Relaxed structures: amorphous SiO2/HfO2 with an oxide layer of 75% Pa and 25% Zr

Each slab has the added oxide between SiO2 below and HfO2 above. Learned potentials melted, quenched and relaxed it. DFT then relaxed only its middle, for up to 12 steps.

A slab (Hf24O115Pa6Si24Zr2), relaxed in r2SCAN:
171
Lattice="10.5 0 0 0 10.5 0 0 0 30" pbc="T T F"
O 3.003 5.303 5.429
O 2.218 7.992 5.463
O 0.328 6.162 5.662
O 0.389 10.054 5.7
O 3.007 0.001 5.992
O 3.948 2.685 5.983
Si 1.937 6.441 5.967
O 8.006 0.011 6.121
O 5.602 4.932 6.209
O 9.13 8.247 6.189
Si 1.809 9.397 6.225
Si 4.059 4.326 6.275
O 8.254 5.712 6.427
Si 9.542 6.713 6.54
Si 9.46 9.825 6.483
Si 3.913 1.186 6.702
O 5.473 0.71 6.858
Si 6.841 5.403 7.207
Si 6.946 0.243 7.364
O 2.064 6.485 7.593
O 3.537 4.511 7.756
O 1.465 8.93 7.788
O 6.519 6.773 8.03
O 9.767 10.467 7.973
O 3.166 1.264 8.147
O 10.076 6.903 8.067
O 6.835 9.361 8.234
O 7.665 1.368 8.315
O 7.048 4.171 8.262
Si 1.074 7.456 8.428
Si 9.141 1.09 8.99
Si 6.793 7.977 9.089
O 10.055 2.446 9.225
Si 3.378 4.326 9.333
O 2.012 3.467 9.624
Si 3.1 0.771 9.709
O 4.853 3.77 9.762
Si 6.477 3.961 9.768
O 3.941 9.907 9.774
O 1.555 0.383 10
O 1.156 7.419 10.022
O 5.425 7.921 9.955
O 3.196 5.712 10.143
Si 0.524 3.241 10.272
O 7.845 7.639 10.293
O 9.4 0.369 10.456
O 7.224 2.711 10.491
O 6.832 5.266 10.637
O 3.715 1.712 10.901
O 10.403 4.569 10.91
Si 4.476 8.84 10.851
Si 2.251 6.746 10.975
Si 0.39 0.594 11.096
Si 7.344 6.557 11.45
O 3.309 7.879 11.43
O 0.574 2.174 11.542
Si 7.11 2.482 12.117
O 5.107 9.477 12.162
Si 4.17 2.465 12.29
O 5.656 3.194 12.409
O 1.88 6.079 12.386
O 3.294 3.805 12.527
O 8.581 6.255 12.464
O 0.678 10.31 12.465
O 6.915 0.966 12.573
O 6.173 6.857 12.575
O 8.36 3.263 12.812
Zr 9.809 4.595 12.857
Pa 3.96 5.736 13.223
O 4.117 1.367 13.478
Zr 5.59 10.484 13.745
O 0.775 3.589 13.964
O 3.708 7.589 14.173
Pa 0.779 0.758 14.362
O 7.098 9.087 14.472
O 9.422 10.273 14.569
O 5.566 5.398 14.658
O 9.32 5.472 14.743
Pa 7.315 6.735 14.714
O 2.06 9.696 14.861
O 3.061 4.873 15.027
O 1.297 7.172 15.048
O 7.099 1.077 15.201
Si 1.841 3.817 15.169
Si 2.568 8.179 15.211
Si 8.009 10.175 15.333
O 2.283 2.301 15.611
O 8.67 7.576 15.958
O 4.965 10.245 15.974
O 0.054 1.273 16.205
Pa 10.393 6.394 16.398
O 5.917 7.295 16.378
O 1.024 4.307 16.518
O 7.284 4.924 16.616
O 4.9 3.207 16.718
O 3.232 8.104 16.668
Hf 5.865 1.424 16.785
O 7.966 9.963 16.935
Pa 5.1 5.235 16.984
O 0.528 8.005 17.494
Hf 4.907 8.77 17.565
Pa 1.19 2.242 17.671
O 1.867 0.185 18.05
O 7 2.336 18.222
O 9.728 2.983 18.287
O 5.74 0.193 18.426
Hf 8.073 4.164 18.371
O 9.568 5.693 18.409
O 4.638 6.868 18.502
O 2.927 5.045 18.736
O 9.732 0.482 18.837
O 3.082 2.176 18.91
O 6.277 5.001 18.908
Hf 0.52 9.408 18.925
Hf 7.834 9.877 18.919
O 6.554 8.332 19.11
O 3.518 8.921 19.291
O 9.206 8.484 19.541
Hf 3.062 0.321 19.841
Hf 2.937 6.883 19.809
O 0.989 2.803 20.076
Hf 6.244 6.621 20.084
O 1.168 7.896 20.087
Hf 6.182 2.015 20.215
Hf 9.618 2.008 20.204
Hf 9.999 6.676 20.152
O 8.035 3.219 20.328
Hf 2.829 3.771 20.263
O 4.748 3.274 20.544
O 1.243 0.089 20.635
O 7.909 0.572 20.602
O 8.116 5.98 20.636
O 1.289 5.507 20.669
O 4.799 0.536 20.758
O 4.466 5.948 20.779
O 2.881 1.721 22.316
O 6.378 1.722 22.313
O 9.879 1.723 22.313
O 2.881 6.969 22.3
O 6.385 6.972 22.299
O 9.888 6.969 22.297
O 2.885 4.439 22.499
O 6.383 4.442 22.492
O 9.883 4.441 22.497
O 2.883 9.694 22.504
O 6.381 9.696 22.508
O 9.884 9.695 22.501
Hf 1.133 0.31 22.795
Hf 4.632 0.311 22.8
Hf 8.133 0.311 22.797
Hf 1.135 5.556 22.78
Hf 4.633 5.558 22.778
Hf 8.133 5.56 22.778
Hf 2.883 2.974 23.898
Hf 6.382 2.978 23.893
Hf 9.881 2.975 23.895
Hf 2.882 8.218 23.888
Hf 6.383 8.22 23.889
Hf 9.885 8.218 23.885
O 1.129 1.676 24.27
O 4.634 1.679 24.273
O 8.131 1.681 24.269
O 1.133 4.119 24.313
O 4.634 4.123 24.314
O 8.13 4.125 24.312
O 1.133 6.92 24.256
O 4.636 6.926 24.251
O 8.136 6.927 24.251
O 1.133 9.363 24.317
O 4.63 9.366 24.322
O 8.136 9.367 24.318

A slab (Hf24O115Pa6Si24Zr2), relaxed in r2SCAN:
171
Lattice="10.5 0 0 0 10.5 0 0 0 29" pbc="T T F"
O 7.656 1.917 5.136
O 2.867 2.865 5.101
O 5.545 3.432 5.067
O 0.218 3.483 5.062
O 0.972 0.906 5.199
O 0.403 8.743 5.256
O 8.999 10.304 5.256
O 10.279 6.094 5.373
O 8.203 4.44 5.472
Si 1.363 2.436 5.589
Si 7.058 3.302 5.684
Si 9.795 4.607 5.823
O 2.228 7.192 5.785
Si 0.024 10.211 5.777
Si 4.264 2.882 5.947
Si 7.805 0.562 6.001
Si 0.621 7.326 5.996
O 6.435 10.212 5.997
O 4.045 9.175 6.246
O 4.459 1.349 6.476
Si 3.308 7.849 6.794
Si 5.028 10.358 6.779
O 4.31 6.599 7.084
O 1.403 2.57 7.211
O 4.238 3.925 7.204
O 6.815 3.069 7.255
O 10.083 4.404 7.434
O 0.079 10.281 7.415
O 8.265 0.832 7.546
O 2.075 5.135 7.616
O 0.199 7.421 7.581
Si 3.682 5.298 7.838
Si 1.043 3.939 8.011
O 2.537 8.238 8.183
O 5.268 10.115 8.358
Si 9.358 0.05 8.467
Si 6.774 3.168 8.863
Si 1.134 7.743 8.905
O 8.661 9.248 9.116
O 6.071 4.531 9.318
O 5.809 1.985 9.398
O 3.726 5.401 9.434
O 9.957 1.05 9.577
O 8.2 3.265 9.634
O 1.145 3.745 9.605
Si 5.528 0.443 9.732
O 1.208 6.419 9.884
O 0.631 8.8 10.037
Si 5.013 5.132 10.352
O 6.836 10.408 10.5
Si 0.983 5.009 10.631
Si 8.079 9.43 10.61
O 5.598 6.581 10.703
O 4.371 0.218 10.833
O 9.914 4.927 11.05
Si 8.77 3.771 11.075
Si 10.032 1.05 11.189
O 7.765 8.011 11.289
O 4.533 4.283 11.631
O 9.141 10.191 11.588
O 9.448 2.436 11.722
O 2.876 8.808 11.736
Si 6.353 7.39 11.832
O 0.91 0.604 11.889
O 1.949 4.89 11.919
O 7.581 4.453 11.955
Si 4.201 9.676 12.071
O 5.424 8.62 12.244
Pa 0.864 8.975 12.234
Si 3.321 4.456 12.725
O 6.78 6.543 13.132
O 3.092 3.05 13.504
O 4.214 10.359 13.536
Si 7.657 4.817 13.575
O 3.769 5.633 13.754
O 9.832 8.725 13.829
O 8.322 3.292 13.956
O 8.886 5.817 14.116
O 1.806 9.329 14.051
O 7.098 9.637 14.258
Zr 7.994 7.835 14.415
O 6.436 4.647 14.7
O 1.025 7.025 15.142
O 0.987 3.735 15.247
O 5.829 1.249 15.341
Pa 5.343 9.753 15.263
Pa 2.357 2.291 15.368
O 6.084 7.651 15.435
Zr 4.769 5.893 15.457
Pa 7.436 2.562 15.631
O 0.886 0.644 15.735
Pa 0.738 9.093 15.82
Pa 10.365 5.551 15.89
O 3.788 4.075 16.126
O 8.951 7.608 16.149
O 3.501 0.706 16.214
O 8.526 0.904 16.157
O 3.594 7.254 16.339
O 8.755 4.178 16.415
O 0.342 7.165 17.706
O 0.299 4.752 17.831
O 5.337 5.595 17.795
O 2.238 9.314 17.795
O 7.515 2.462 17.945
O 4.804 9.418 17.945
O 7.507 9.383 17.882
O 10.087 9.584 17.903
O 4.913 2.243 18.062
O 10.044 2.208 18.134
Hf 3.878 4.084 18.133
Hf 8.709 0.62 18.156
O 2.373 2.572 18.163
Hf 8.811 7.813 18.236
Hf 3.573 0.629 18.297
O 8.195 5.882 18.333
Hf 3.506 7.644 18.297
Hf 8.923 3.963 18.456
O 2.703 5.619 18.665
Hf 0.865 6.043 19.388
Hf 6.419 5.863 19.542
Hf 0.926 9.341 19.499
Hf 6.196 9.364 19.504
Hf 0.873 2.189 19.561
Hf 6.217 2.341 19.598
O 2.102 0.532 19.7
O 7.34 0.617 19.715
O 2.097 7.722 19.798
O 7.346 7.696 19.756
O 7.408 4.051 19.888
O 4.865 7.55 19.87
O 4.813 0.569 20
O 10.084 0.559 20.011
O 4.839 4.078 19.988
O 10.021 7.68 19.992
O 10.336 4.085 20.061
O 6.011 2.35 21.659
O 0.762 2.351 21.661
O 0.764 5.851 21.662
O 6.014 5.852 21.661
O 6.014 9.35 21.662
O 0.763 9.35 21.661
O 3.485 2.349 21.856
O 8.735 2.348 21.855
O 3.484 5.847 21.856
O 8.736 5.847 21.857
O 3.486 9.346 21.857
O 8.735 9.347 21.857
Hf 4.598 0.597 22.144
Hf 9.849 0.598 22.143
Hf 4.599 4.097 22.144
Hf 9.85 4.097 22.145
Hf 4.6 7.597 22.146
Hf 9.849 7.598 22.145
Hf 2.013 2.346 23.245
Hf 7.262 2.346 23.245
Hf 2.013 5.846 23.247
Hf 7.264 5.846 23.246
Hf 2.013 9.344 23.246
Hf 7.263 9.345 23.245
O 0.717 0.6 23.618
O 5.966 0.601 23.617
O 0.717 4.1 23.619
O 5.968 4.1 23.617
O 0.717 7.601 23.621
O 5.966 7.6 23.62
O 3.159 0.596 23.667
O 8.409 0.596 23.667
O 3.159 4.096 23.67
O 8.409 4.096 23.669
O 3.158 7.594 23.669
O 8.408 7.595 23.668

A slab (Hf24O115Pa6Si24Zr2), relaxed in r2SCAN:
171
Lattice="10.5 0 0 0 10.5 0 0 0 30" pbc="T T F"
O 1.528 5.65 5.432
O 10.086 7.745 5.531
O 2.357 2.89 5.633
O 7.409 8.107 5.62
O 4.692 8.739 5.573
O 2.846 0.21 5.681
O 0.362 1.265 5.707
O 3.949 4.829 6.057
Si 0.961 7.053 6.113
O 2.122 8.178 6.052
O 8.904 10.155 6.101
Si 1.901 1.433 6.195
Si 2.369 4.428 6.187
O 8.444 2.309 6.332
O 6.804 4.389 6.345
Si 8.849 8.543 6.252
Si 3.306 9.261 6.279
Si 5.981 8.136 6.383
Si 9.491 1.085 6.553
Si 5.364 5.053 6.827
O 5.612 6.641 6.866
Si 8.04 3.655 7.156
O 9.398 4.539 7.408
O 1.598 4.3 7.642
O 0.579 6.617 7.631
O 6.166 9.104 7.691
O 1.927 1.31 7.828
O 8.875 8.168 7.827
O 3.611 9.394 7.879
O 9.86 1.13 8.14
Si 0.256 5.11 8.146
O 5.057 4.369 8.257
O 7.438 3.297 8.633
Si 4.966 9.235 8.77
Si 0.757 1.27 8.944
Si 6.104 3.858 9.373
Si 9.113 7.962 9.428
O 0.49 5.114 9.728
O 8.602 6.439 9.706
O 5.29 10.497 9.748
O 0.582 2.577 9.838
O 4.642 7.976 9.767
O 0.144 8.2 9.831
O 1.133 0.065 9.914
O 5.346 2.799 10.296
O 2.885 3.793 10.349
O 6.442 5.095 10.337
Si 1.285 3.881 10.399
O 8.392 8.807 10.662
Si 0.918 9.245 10.82
Si 7.756 5.767 10.925
O 2.3 8.441 11.063
Si 3.993 2.892 11.182
Si 3.864 8.08 11.214
Si 4.891 0.302 11.31
O 3.598 1.323 11.317
O 8.707 4.615 11.579
O 7.179 6.979 11.896
O 0.894 4.101 11.965
O 4.508 9.37 11.963
O 4.046 6.75 12.105
Si 8.274 8.208 12.199
O 0.167 9.693 12.184
O 5.966 0.907 12.361
Si 9.812 3.78 12.441
O 9.66 2.212 12.49
O 4.1 3.642 12.593
O 9.396 7.209 12.973
Pa 2.87 5.286 13.266
O 7.861 9.336 13.263
Zr 9.903 0.48 13.641
O 9.89 4.619 13.843
O 1.621 6.759 13.959
O 7.494 5.645 14.13
Si 9.046 6.014 14.071
Pa 6.364 0.31 14.397
Zr 5.875 6.797 14.521
O 8.277 1.313 14.6
O 5.032 8.693 14.558
O 0.736 1.435 14.718
O 4.386 5.652 14.69
O 2.088 4.108 14.792
O 10.281 9.55 15.287
Hf 0.744 7.77 15.418
O 9.508 6.523 15.547
O 2.307 9.171 15.461
O 4.249 0.304 15.594
O 5.925 2.232 15.563
Si 3.914 9.216 15.705
Pa 0.63 3.352 16.041
O 8.94 3.852 16.183
O 7.015 0.013 16.276
O 6.595 6.758 16.348
Hf 0.964 0.202 16.616
O 2.192 2.063 16.739
Hf 4.311 2.036 16.792
O 10.048 1.707 16.932
Pa 7.829 2.007 16.898
O 4.325 8.363 16.98
Hf 8.09 5.49 17.091
O 1.296 7.156 17.151
O 6.697 3.836 17.526
O 3.991 3.699 17.873
O 1.196 4.499 17.899
O 2.392 10.433 18.032
Hf 5.692 7.626 18.204
O 5.223 1.239 18.302
O 10.419 9.914 18.289
O 9.47 6.199 18.384
O 7.279 8.726 18.405
O 7.019 6.01 18.73
O 8.27 1.08 18.825
O 8.825 3.591 18.857
Hf 0.911 6.331 18.879
O 4.565 6.035 19.142
Hf 2.458 3.518 19.252
Hf 5.707 4.253 19.284
O 1.154 2.043 19.638
Hf 8.349 9.674 19.683
O 1.952 7.914 19.822
O 4.843 8.463 19.83
Pa 1.391 10.301 19.806
O 4.171 3.009 20.245
O 2.337 5.297 20.211
Hf 5.099 1.141 20.319
O 6.711 2.634 20.303
Hf 8.416 6.233 20.31
O 9.236 8.023 20.338
Pa 8.876 2.486 20.425
Hf 3.682 7.131 20.518
O 3.283 0.127 20.796
O 9.881 0.261 20.825
O 9.878 4.991 20.831
O 6.707 10.425 20.807
O 6.667 5.2 20.92
O 1.311 1.292 22.489
O 4.812 1.291 22.491
O 8.314 1.294 22.49
O 1.314 6.541 22.488
O 4.813 6.541 22.486
O 8.312 6.543 22.488
O 1.317 4.015 22.685
O 4.815 4.014 22.686
O 8.315 4.016 22.684
O 1.319 9.266 22.686
O 4.815 9.264 22.686
O 8.315 9.266 22.685
Hf 3.066 5.129 22.973
Hf 6.565 5.13 22.972
Hf 10.066 5.13 22.971
Hf 3.068 10.38 22.976
Hf 6.565 10.38 22.975
Hf 10.067 10.38 22.973
Hf 1.315 2.543 24.074
Hf 4.815 2.544 24.075
Hf 8.316 2.544 24.073
Hf 1.316 7.793 24.073
Hf 4.815 7.792 24.073
Hf 8.314 7.794 24.073
O 10.066 1.248 24.446
O 3.063 1.252 24.445
O 6.565 1.251 24.445
O 3.067 6.501 24.442
O 6.563 6.5 24.443
O 10.064 6.498 24.443
O 3.066 3.692 24.502
O 6.566 3.692 24.5
O 10.065 3.689 24.496
O 3.066 8.941 24.505
O 6.565 8.941 24.501
O 10.066 8.938 24.496

A slab (Hf24O115Pa6Si24Zr2), relaxed in r2SCAN:
171
Lattice="10.5 0 0 0 10.5 0 0 0 30" pbc="T T F"
O 2.196 9.582 5.374
O 3.457 1.497 5.513
O 4.907 9.695 5.533
O 2.229 6.995 5.659
O 3.56 4.339 5.756
O 10.252 8.343 5.89
Si 3.481 10.419 5.944
Si 1.383 8.343 6.093
O 7.583 8.795 6.144
Si 3.714 2.834 6.443
Si 2.72 5.62 6.423
Si 6.082 9.27 6.609
O 9.355 0.16 6.729
O 10.402 2.577 6.654
O 1.267 4.969 6.744
Si 9.071 9.065 6.8
O 5.261 2.635 6.964
O 6.335 0.138 7.425
Si 0.986 3.529 7.418
Si 9.438 1.567 7.51
O 2.467 2.821 7.54
O 5.471 8.047 7.473
O 3.37 10.364 7.585
O 7.912 2.169 7.663
O 3.667 6.087 7.669
O 1.453 8.596 7.699
Si 6.341 1.71 7.78
O 9.073 8.654 8.389
Si 4.519 7.212 8.482
Si 2.511 9.425 8.603
O 0.241 3.894 8.791
O 10.253 1.353 8.904
O 9.43 6.233 9.13
O 3.45 8.221 9.193
O 5.692 1.79 9.273
O 2.014 0.039 9.641
O 5.299 6.414 9.659
Si 8.929 7.675 9.684
Si 10.177 4.977 9.841
Si 0.554 0.603 10.066
O 7.366 7.834 10.076
O 10.296 9.736 10.403
Si 5.416 2.431 10.715
O 0.922 5.442 10.749
O 9.099 4.266 10.802
O 4.114 3.428 10.883
Si 6.258 6.962 10.851
O 6.724 3.312 10.964
O 9.633 7.638 11.19
O 0.648 1.394 11.46
O 1.758 8.17 11.636
Si 0.255 8.732 11.608
Si 7.745 4.311 11.652
O 7.043 5.794 11.717
O 5.285 1.237 11.797
O 5.428 7.772 11.966
O 3.132 5.858 12.122
Si 3.612 4.2 12.232
Si 1.466 5.366 12.258
O 2.046 3.848 12.589
Hf 3.445 7.984 12.757
Si 0.314 0.823 12.965
O 0.106 9.665 12.953
O 3.68 9.938 12.969
O 8.046 3.791 13.136
Si 4.908 0.468 13.161
O 9.335 1.383 13.347
O 4.767 4.072 13.314
O 0.548 6.082 13.341
O 6.154 10.11 13.798
O 1.516 1.251 13.925
Si 8.69 2.65 14.11
O 8.768 7.556 14.228
Pa 6.769 7.401 14.32
O 4.552 1.516 14.395
O 4.671 7.255 14.353
O 2.245 7.787 14.44
O 9.901 3.343 14.904
O 7.37 2.18 14.954
Zr 5.711 3.637 15.028
O 6.679 5.403 14.987
Pa 0.323 7.371 15.172
Zr 2.566 0.716 15.528
O 1.636 5.247 15.701
Pa 6.198 0.251 15.933
O 6.979 8.886 15.902
O 0.897 10.01 15.866
O 4.273 4.407 16.102
Pa 3.568 6.349 16.2
O 4.219 10.161 16.201
O 9.677 6.063 16.431
Pa 0.287 3.977 16.698
O 5.578 2.125 16.839
O 1.977 1.959 16.938
O 5.276 7.157 16.999
O 9.653 8.611 16.969
O 1.856 7.383 17.058
Si 10.34 10.105 17.107
O 9.15 0.722 17.214
O 9.017 3.503 17.416
Pa 8.966 6.91 18.431
O 0.768 10.398 18.452
O 0.499 5.383 18.558
O 3.634 5.827 18.603
O 7.13 5.867 18.619
Hf 8.704 1.991 18.834
O 3.567 3.193 18.836
O 7.231 8.373 18.818
Hf 5.356 2.177 18.859
O 7.078 3.253 18.916
O 6.817 0.707 19.047
O 0.267 2.716 18.991
Hf 5.461 7.197 18.984
O 3.656 8.303 18.965
Hf 2.074 1.744 19.103
Hf 1.981 7.03 19.122
O 3.989 0.685 19.201
O 0.144 7.932 19.199
O 9.114 0.403 20.148
Hf 0.23 4.337 20.342
Hf 3.675 4.55 20.345
O 9.034 5.64 20.277
Hf 7.388 9.685 20.322
Hf 7.209 4.617 20.35
Hf 0.201 9.644 20.353
Hf 3.563 9.658 20.4
O 5.422 5.766 20.505
O 1.864 0.394 20.624
O 1.939 5.639 20.627
O 5.484 8.742 20.739
O 1.989 3.115 20.817
O 5.373 3.16 20.798
O 8.904 3.163 20.769
O 1.961 8.37 20.831
O 8.92 8.473 20.873
O 0.195 4.354 22.487
O 3.695 4.353 22.488
O 7.197 4.355 22.487
O 0.195 9.602 22.469
O 3.692 9.601 22.469
O 7.194 9.602 22.471
O 0.197 1.831 22.678
O 3.7 1.828 22.677
O 7.198 1.831 22.679
O 0.196 7.076 22.67
O 3.697 7.077 22.672
O 7.196 7.076 22.671
Hf 1.948 2.945 22.973
Hf 5.448 2.945 22.974
Hf 8.947 2.947 22.973
Hf 1.946 8.194 22.954
Hf 5.447 8.193 22.953
Hf 8.947 8.192 22.954
Hf 0.197 0.356 24.057
Hf 3.697 0.355 24.056
Hf 7.198 0.356 24.058
Hf 0.196 5.612 24.067
Hf 3.696 5.613 24.067
Hf 7.196 5.613 24.068
O 1.944 4.321 24.442
O 5.446 4.321 24.442
O 8.945 4.321 24.443
O 1.948 9.568 24.422
O 5.445 9.567 24.42
O 8.949 9.565 24.422
O 1.948 1.506 24.493
O 5.449 1.505 24.496
O 8.947 1.505 24.495
O 1.945 6.762 24.487
O 5.446 6.763 24.489
O 8.946 6.762 24.489

A slab (Hf24O115Pa6Si24Zr2), relaxed in r2SCAN:
171
Lattice="10.5 0 0 0 10.5 0 0 0 30" pbc="T T F"
O 2.8 1.732 5.417
O 3.78 4.45 5.51
O 2.109 9.531 5.65
O 5.702 6.305 5.765
O 2.849 6.98 5.842
Si 3.501 2.99 6.199
Si 4.111 5.93 6.161
O 8.087 7.658 6.236
Si 2.239 0.499 6.348
O 0.204 7.961 6.548
Si 1.842 8.138 6.491
O 8.111 5.045 6.638
Si 7.133 6.383 6.638
O 4.866 2.257 6.689
O 0.777 1.049 6.775
O 9.102 10.183 6.753
Si 9.228 8.556 7.005
O 8.94 2.442 7.062
Si 9.775 1.052 7.362
O 2.535 3.349 7.464
O 3.264 0.193 7.629
Si 8.142 3.76 7.663
O 4.159 5.885 7.785
O 6.579 3.515 7.941
O 2.259 8.384 8.06
Si 5.511 2.351 8.164
O 6.653 6.576 8.18
O 4.837 8.443 8.194
Si 3.508 9.333 8.523
Si 5.133 6.892 8.628
O 8.918 8.432 8.596
O 6.283 1.079 8.809
O 9.939 0.973 8.982
Si 2.794 3.078 9.033
O 4.367 2.756 9.233
O 8.663 4.085 9.174
O 1.707 2.127 9.65
O 2.602 4.527 9.739
O 4.462 6.587 10.098
O 3.593 9.601 10.09
Si 7.077 0.798 10.24
Si 0.508 1.204 10.151
Si 8.755 8.527 10.185
O 8.074 10.015 10.38
O 1.19 10.299 10.446
O 7.968 2.094 10.602
Si 8.063 3.697 10.645
Si 3.23 5.636 10.71
O 7.624 7.513 10.789
O 10.185 8.093 10.871
O 6.569 4.172 11.128
O 1.889 6.424 11.214
Si 2.536 9.965 11.262
O 5.949 0.716 11.375
O 10.436 1.74 11.553
O 9.124 4.257 11.759
Si 0.931 7.588 11.832
O 4.032 4.841 11.892
O 3.267 0.527 12.218
Si 6.83 7.601 12.208
O 2.046 8.729 12.161
O 5.637 8.692 12.177
Si 5.602 4.768 12.302
O 6.159 6.225 12.632
Si 10.113 1.207 13.05
O 9.557 10.214 13.137
Pa 5.168 10.48 13.142
Si 9.322 3.981 13.339
O 0.248 7.299 13.286
O 7.898 7.965 13.367
O 9.048 2.346 13.625
O 5.571 3.996 13.75
O 0.941 1.295 13.961
O 6.386 1.383 14.018
O 0.216 4.403 14.046
O 8.152 4.565 14.278
O 3.425 6.412 14.416
Pa 9.518 8.55 14.513
O 3.144 2.89 14.576
O 3.323 9.793 14.649
O 5.787 8.951 14.894
Hf 7.029 3.005 14.953
Pa 2.374 1.087 15.442
Pa 3.86 4.644 15.372
Zr 4.08 8.023 15.472
O 0.716 9.536 15.693
O 8.454 9.778 15.8
Zr 10.475 4.843 15.971
O 9.605 6.67 16.16
O 5.61 3.589 16.317
O 5.058 6.294 16.32
O 4.898 0.601 16.377
O 7.252 1.606 16.52
O 9.141 3.503 16.626
O 1.884 5.142 16.636
Hf 6.567 9.869 16.551
O 0.854 1.839 16.763
O 2.379 7.783 16.787
Si 1.34 9.034 17.071
O 3.25 2.571 17.231
O 7.343 7.992 17.477
O 4.845 8.662 17.466
O 2.344 10.204 17.604
Hf 5.151 2.068 17.66
Pa 9.031 1.675 17.788
Hf 8.933 6.96 18.114
O 0.344 8.175 18.096
Hf 5.682 6.89 18.166
O 7.208 0.043 18.436
Hf 1.914 6.507 18.371
O 0.023 0.142 18.474
O 0.08 5.528 18.476
O 7.371 5.675 18.526
Hf 1.845 1.582 18.645
O 3.827 5.865 18.615
O 3.936 1.006 19.043
O 0.01 2.582 19.171
O 7.871 2.704 19.162
O 5.342 3.36 19.328
O 2.269 8.194 19.677
O 8.958 8.12 19.806
O 5.703 8.152 19.825
Pa 3.901 9.569 19.752
O 2.285 3.178 19.866
Hf 7.183 4.318 20.043
Hf 0.161 9.425 20.016
Hf 0.353 4.271 20.109
Hf 3.849 4.436 20.082
Hf 7.321 9.46 20.098
O 1.861 0.214 20.433
O 1.942 5.589 20.445
O 5.629 0.074 20.64
O 9.044 0.076 20.61
O 9.033 5.106 20.589
O 5.567 5.498 20.626
O 0.283 4.243 22.204
O 3.784 4.242 22.201
O 7.284 4.241 22.203
O 0.283 9.492 22.201
O 3.784 9.49 22.201
O 7.283 9.491 22.202
O 0.284 1.519 22.398
O 3.784 1.518 22.397
O 7.285 1.518 22.399
O 0.285 6.77 22.395
O 3.784 6.769 22.399
O 7.285 6.768 22.398
Hf 2.033 0.406 22.683
Hf 5.534 0.405 22.686
Hf 9.033 0.407 22.686
Hf 2.033 5.656 22.686
Hf 5.534 5.656 22.686
Hf 9.035 5.655 22.686
Hf 0.284 2.992 23.787
Hf 3.784 2.991 23.785
Hf 7.284 2.993 23.787
Hf 0.284 8.241 23.784
Hf 3.784 8.242 23.786
Hf 7.286 8.241 23.785
O 2.033 1.845 24.209
O 5.534 1.845 24.21
O 9.034 1.847 24.211
O 2.037 4.286 24.158
O 5.53 4.286 24.159
O 9.031 4.288 24.161
O 2.033 7.095 24.211
O 5.535 7.096 24.211
O 9.037 7.095 24.211
O 2.032 9.536 24.157
O 5.534 9.536 24.159
O 9.033 9.536 24.159
